Relaxed structures from a DFT study of the etch step (*GeH)(*Si)2SiF + HF(g) → (*GeH)(*Si)SiF2 + *SiH (HF breaking the Si-Si back bond) on Si0.5Ge0.5(100)-(2×1), with one H on each dimer atom

They can include metastable forms, forms that only their symmetry keeps from distorting, and reference structures, such as a clean host or a free molecule. Many lattices were held, and may come from another functional. Learned potentials proposed many of the starting structures, and made any amorphous part.

A slab (2 F, 28 Ge, 24 H and 28 Si atoms), relaxed in r2SCAN+rVV10 with the first 32 atoms held:
82
Lattice="11.0667 0 0 0 11.0667 0 0 0 25" pbc="T T F"
H 3.598 0.842 6.015
H 9.121 0.841 6.005
H 4.704 1.916 6.021
H 10.257 1.954 6.036
H 0.807 3.582 6.037
H 6.372 3.599 6.016
H 1.93 4.685 6.029
H 7.483 4.721 6.046
H 9.133 6.326 6.044
H 3.584 6.371 6
H 4.724 7.489 6.036
H 10.237 7.505 6.044
H 0.831 9.102 6.049
H 6.342 9.119 6.042
H 1.928 10.234 6.016
H 7.467 10.225 6.018
Ge 2.767 0 6.959
Ge 8.3 0 6.959
Si 0 2.767 6.959
Ge 5.533 2.767 6.959
Ge 2.767 5.533 6.959
Si 8.3 5.533 6.959
Si 0 8.3 6.959
Si 5.533 8.3 6.959
Si 1.383 1.383 8.343
Ge 6.917 1.383 8.343
Si 4.15 4.15 8.343
Ge 9.683 4.15 8.343
Si 1.383 6.917 8.343
Si 6.917 6.917 8.343
Ge 4.15 9.683 8.343
Ge 9.683 9.683 8.343
Si 2.721 2.808 9.675
Si 0.052 5.516 9.706
Ge 5.534 5.532 9.729
Ge 2.756 8.276 9.746
Si 8.258 8.301 9.689
Si 5.548 11.047 9.717
Ge 11.065 0.045 9.765
Ge 8.333 2.742 9.793
Ge 4.117 1.386 10.989
Ge 9.666 6.902 10.997
Si 1.362 4.127 11.135
Si 6.938 4.167 11.073
Si 1.4 9.702 11.062
Si 9.719 1.401 11.238
Ge 4.16 6.915 11.233
Ge 6.904 9.665 11.171
Ge 5.535 2.775 12.375
Si 8.284 5.541 12.374
Ge 11.063 8.325 12.379
Si 2.773 11.048 12.363
Si 0.033 2.772 12.587
Ge 2.723 5.483 12.627
Si 5.543 8.301 12.65
Ge 8.335 11.063 12.639
Si 1.467 1.301 13.812
Si 4.091 9.769 13.843
Ge 6.828 1.437 13.946
Ge 9.63 4.232 13.879
Si 6.988 6.833 13.855
Si 9.758 9.602 13.923
Ge 4.221 4.07 13.962
Ge 1.283 6.972 13.95
Si 0.526 10.577 15.012
Si 4.998 0.443 15.121
Si 6.06 5.076 15.125
Ge 8.795 7.771 15.146
Ge 2.28 8.862 15.135
Ge 3.263 2.164 15.165
Ge 7.773 3.321 15.186
Si 10.524 6.039 15.169
F 10.976 2.624 16.441
F 0.146 0.019 16.536
H 5.351 0.022 16.508
H 5.712 5.497 16.514
H 11.033 1.712 16.648
H 2.831 2.499 16.607
H 8.157 2.979 16.639
H 10.865 5.653 16.566
H 8.36 8.162 16.575
H 2.654 8.563 16.604

A slab (2 F, 28 Ge, 24 H and 28 Si atoms), relaxed in r2SCAN+rVV10 with the first 32 atoms held:
82
Lattice="11.0667 0 0 0 11.0667 0 0 0 25" pbc="T T F"
H 3.598 0.842 6.015
H 9.121 0.841 6.005
H 4.704 1.916 6.021
H 10.257 1.954 6.036
H 0.807 3.582 6.037
H 6.372 3.599 6.016
H 1.93 4.685 6.029
H 7.483 4.721 6.046
H 9.133 6.326 6.044
H 3.584 6.371 6
H 4.724 7.489 6.036
H 10.237 7.505 6.044
H 0.831 9.102 6.049
H 6.342 9.119 6.042
H 1.928 10.234 6.016
H 7.467 10.225 6.018
Ge 2.767 0 6.959
Ge 8.3 0 6.959
Si 0 2.767 6.959
Ge 5.533 2.767 6.959
Ge 2.767 5.533 6.959
Si 8.3 5.533 6.959
Si 0 8.3 6.959
Si 5.533 8.3 6.959
Si 1.383 1.383 8.343
Ge 6.917 1.383 8.343
Si 4.15 4.15 8.343
Ge 9.683 4.15 8.343
Si 1.383 6.917 8.343
Si 6.917 6.917 8.343
Ge 4.15 9.683 8.343
Ge 9.683 9.683 8.343
Si 2.723 2.806 9.674
Si 0.055 5.512 9.705
Ge 5.534 5.534 9.729
Ge 2.756 8.278 9.745
Si 8.257 8.301 9.689
Si 5.545 11.049 9.72
Ge 11.063 0.047 9.765
Ge 8.331 2.744 9.793
Ge 4.114 1.387 10.998
Ge 9.667 6.9 10.993
Si 1.367 4.124 11.135
Si 6.933 4.165 11.074
Si 1.401 9.706 11.06
Si 9.713 1.4 11.238
Ge 4.162 6.919 11.232
Ge 6.907 9.668 11.172
Ge 5.541 2.768 12.383
Si 8.28 5.543 12.37
Ge 0 8.324 12.37
Si 2.766 11.05 12.373
Si 0.036 2.765 12.583
Ge 2.733 5.48 12.623
Ge 8.332 11.063 12.646
Si 5.541 8.309 12.65
Si 1.455 1.295 13.832
Si 4.089 9.773 13.849
Ge 9.628 4.229 13.866
Si 6.981 6.832 13.855
Ge 1.299 6.978 13.937
Si 9.779 9.615 13.912
Ge 6.826 1.43 13.962
Ge 4.227 4.07 13.963
Si 4.991 0.446 15.136
Si 6.068 5.072 15.132
Si 10.541 6.035 15.147
Ge 8.816 7.766 15.107
Ge 2.279 8.866 15.134
Si 0.519 10.58 15.062
Ge 3.258 2.172 15.166
Ge 7.779 3.314 15.189
H 5.317 0.029 16.528
H 5.72 5.497 16.519
F 8.181 10.968 16.477
H 2.819 2.521 16.605
H 8.194 2.982 16.637
H 10.867 5.653 16.551
H 8.399 8.159 16.559
H 2.665 8.538 16.594
F 0.151 10.997 16.579
H 8.434 10.095 16.675

A slab (2 F, 28 Ge, 24 H and 28 Si atoms), relaxed in r2SCAN+rVV10 with the first 32 atoms held:
82
Lattice="11.0667 0 0 0 11.0667 0 0 0 25" pbc="T T F"
H 3.598 0.842 6.015
H 9.121 0.841 6.005
H 4.704 1.916 6.021
H 10.257 1.954 6.036
H 0.807 3.582 6.037
H 6.372 3.599 6.016
H 1.93 4.685 6.029
H 7.483 4.721 6.046
H 9.133 6.326 6.044
H 3.584 6.371 6
H 4.724 7.489 6.036
H 10.237 7.505 6.044
H 0.831 9.102 6.049
H 6.342 9.119 6.042
H 1.928 10.234 6.016
H 7.467 10.225 6.018
Ge 2.767 0 6.959
Ge 8.3 0 6.959
Si 0 2.767 6.959
Ge 5.533 2.767 6.959
Ge 2.767 5.533 6.959
Si 8.3 5.533 6.959
Si 0 8.3 6.959
Si 5.533 8.3 6.959
Si 1.383 1.383 8.343
Ge 6.917 1.383 8.343
Si 4.15 4.15 8.343
Ge 9.683 4.15 8.343
Si 1.383 6.917 8.343
Si 6.917 6.917 8.343
Ge 4.15 9.683 8.343
Ge 9.683 9.683 8.343
Si 2.723 2.807 9.675
Si 0.054 5.514 9.704
Ge 5.534 5.533 9.73
Ge 2.756 8.278 9.746
Si 8.256 8.302 9.69
Si 5.547 11.048 9.719
Ge 11.063 0.047 9.765
Ge 8.331 2.743 9.794
Ge 4.116 1.387 10.995
Ge 9.665 6.898 10.991
Si 1.367 4.128 11.135
Si 6.932 4.164 11.075
Si 1.399 9.703 11.061
Si 9.714 1.399 11.238
Ge 4.162 6.919 11.234
Ge 6.905 9.669 11.174
Ge 5.54 2.767 12.385
Si 8.279 5.543 12.37
Ge 11.06 8.322 12.369
Si 2.771 11.047 12.368
Si 0.032 2.772 12.58
Ge 2.73 5.484 12.626
Ge 8.334 11.064 12.648
Si 5.543 8.305 12.653
Si 1.464 1.305 13.817
Ge 9.629 4.237 13.869
Si 6.991 6.838 13.856
Ge 1.289 6.98 13.941
Si 9.761 9.597 13.912
Si 4.093 9.775 13.85
Ge 6.832 1.434 13.965
Ge 4.226 4.073 13.964
Si 0.52 10.577 15.008
Si 5.002 0.444 15.139
Si 6.066 5.082 15.127
Ge 8.798 7.777 15.147
Ge 2.279 8.868 15.135
Ge 3.266 2.168 15.167
Ge 7.774 3.324 15.188
Si 10.526 6.048 15.154
H 5.34 0.023 16.527
F 8.518 0.141 16.517
H 5.718 5.503 16.516
H 10.873 5.647 16.548
F 0.071 11.041 16.527
H 2.815 2.511 16.604
H 8.186 3.007 16.64
H 8.372 8.159 16.578
H 2.647 8.561 16.604
H 9.439 0.125 16.689
